Relaxed surfaces of HgTl5Te2 (I4/mcm)

Miller indices refer to the conventional cell with roughly a = 8.9 Å, c = 12.6 Å. A slab's termination, or an adsorbate's site, needn't be the most stable one. Unless it was free, the lattice is the bulk crystal's, which may come from another functional.

A (001) slab (4 Hg, 8 Te and 20 Tl atoms), relaxed in r2SCAN with the first 10 atoms held:
32
Lattice="9.0735 0 0 0 9.0735 0 0 0 25.9113" pbc="T T F"
Tl 5.874 1.338 12.359
Tl 1.338 3.199 12.359
Tl 7.736 5.874 12.359
Tl 3.199 7.736 12.359
Hg 0 0 13.552
Hg 4.537 4.537 13.552
Tl 3.199 1.338 14.744
Tl 7.736 3.199 14.744
Tl 1.338 5.874 14.744
Tl 5.874 7.736 14.744
Hg 0 0 7.338
Hg 4.537 4.537 7.338
Tl 5.83 1.293 8.317
Tl 1.293 3.244 8.317
Tl 7.781 5.83 8.317
Tl 3.244 7.781 8.317
Te 3.104 1.433 10.245
Te 7.64 3.104 10.245
Te 1.433 5.97 10.245
Te 5.97 7.64 10.245
Tl 0 0 10.508
Tl 4.537 4.537 10.508
Te 5.947 1.41 16.741
Te 1.41 3.127 16.741
Te 7.664 5.947 16.741
Te 3.127 7.664 16.741
Tl 0 0 16.766
Tl 4.537 4.537 16.766
Tl 3.235 1.301 18.661
Tl 7.772 3.235 18.661
Tl 1.301 5.838 18.661
Tl 5.838 7.772 18.661

A (100) slab (6 Hg, 12 Te and 30 Tl atoms), relaxed in r2SCAN with the first 16 atoms held:
48
Lattice="9.0735 0 0 0 12.7039 0 0 0 26.6727" pbc="T T F"
Tl 4.537 0 11.737
Hg 4.537 3.176 11.737
Tl 4.537 6.352 11.737
Hg 4.537 9.528 11.737
Te 1.41 0 13.147
Tl 7.736 1.983 13.074
Tl 1.338 4.368 13.074
Te 7.663 6.352 13.147
Tl 1.338 8.335 13.074
Tl 7.736 10.72 13.074
Te 5.947 0 14.863
Tl 3.199 1.983 14.936
Tl 5.874 4.368 14.936
Te 3.127 6.352 14.863
Tl 5.874 8.335 14.936
Tl 3.199 10.72 14.936
Tl 0.093 0 7.422
Tl 8.981 6.352 7.422
Hg 0 3.176 7.765
Hg 0 9.528 7.765
Te 3.153 0 8.549
Te 5.92 6.352 8.549
Tl 5.759 1.972 8.618
Tl 3.315 4.38 8.618
Tl 3.315 8.324 8.618
Tl 5.759 10.732 8.618
Te 7.663 0 10.32
Te 1.41 6.352 10.32
Tl 1.544 1.963 10.497
Tl 7.53 4.389 10.497
Tl 7.53 8.315 10.497
Tl 1.544 10.741 10.497
Tl 0.045 0 16.288
Tl 9.029 6.352 16.288
Hg 0 3.176 16.495
Hg 0 9.528 16.495
Tl 5.903 1.897 17.634
Tl 3.171 4.455 17.634
Tl 3.171 8.249 17.634
Tl 5.903 10.807 17.634
Te 3.125 0 17.719
Te 5.949 6.352 17.719
Te 7.795 0 19.363
Tl 1.225 1.958 19.39
Tl 7.849 4.394 19.39
Te 1.278 6.352 19.363
Tl 7.849 8.31 19.39
Tl 1.225 10.746 19.39

A (103) slab (6 Hg, 12 Te and 30 Tl atoms), relaxed in r2SCAN with the first 17 atoms held:
48
Lattice="9.0735 0 0 4.5367 15.0195 0 0 0 26.8006" pbc="T T F"
Tl 4.537 12.17 11.482
Tl 7.736 0.888 11.926
Te 7.663 10.892 12.078
Tl 3.199 6.008 12.169
Hg 4.537 2.605 12.441
Tl 7.736 14.221 12.713
Te 3.127 9.337 12.804
Tl 7.736 4.321 12.956
Tl 9.073 8.059 13.4
Tl 10.411 11.797 13.845
Te 5.947 6.781 13.997
Tl 1.338 1.897 14.087
Hg 4.537 13.513 14.36
Tl 5.874 10.11 14.632
Te 10.483 5.226 14.723
Tl 5.874 0.21 14.875
Tl 4.537 3.948 15.319
Tl 1.233 1.806 7.244
Te 3.179 4.156 8.155
Tl 12.391 14.372 8.359
Tl 2.42 7.022 8.973
Te 7.731 2.586 9.054
Hg 4.269 9.942 9.091
Tl 7.733 12.467 9.158
Tl 4.623 1.353 9.358
Tl 5.698 4.736 10.112
Te 6.06 14.989 10.111
Tl 10.278 10.175 10.282
Hg 8.874 6.424 10.55
Tl 1.413 3.364 10.67
Te 10.506 13.456 10.823
Tl 6.055 8.175 11.1
Tl 2.704 8.207 15.825
Te 7.636 2.673 16.005
Tl 7.59 12.793 16.141
Hg 9.007 9.667 16.164
Tl 7.855 5.979 16.523
Te 3.011 1.182 16.708
Tl 12.521 11.485 16.677
Hg 4.611 6.25 17.477
Tl 13.511 14.828 17.45
Tl 1.37 3.743 17.646
Tl 6.332 9.034 17.736
Te 10.371 13.519 17.873
Tl 5.736 1.837 18.455
Te 5.969 12.026 18.784
Tl 9.015 10.907 19.168
Tl 7.753 14.539 19.604
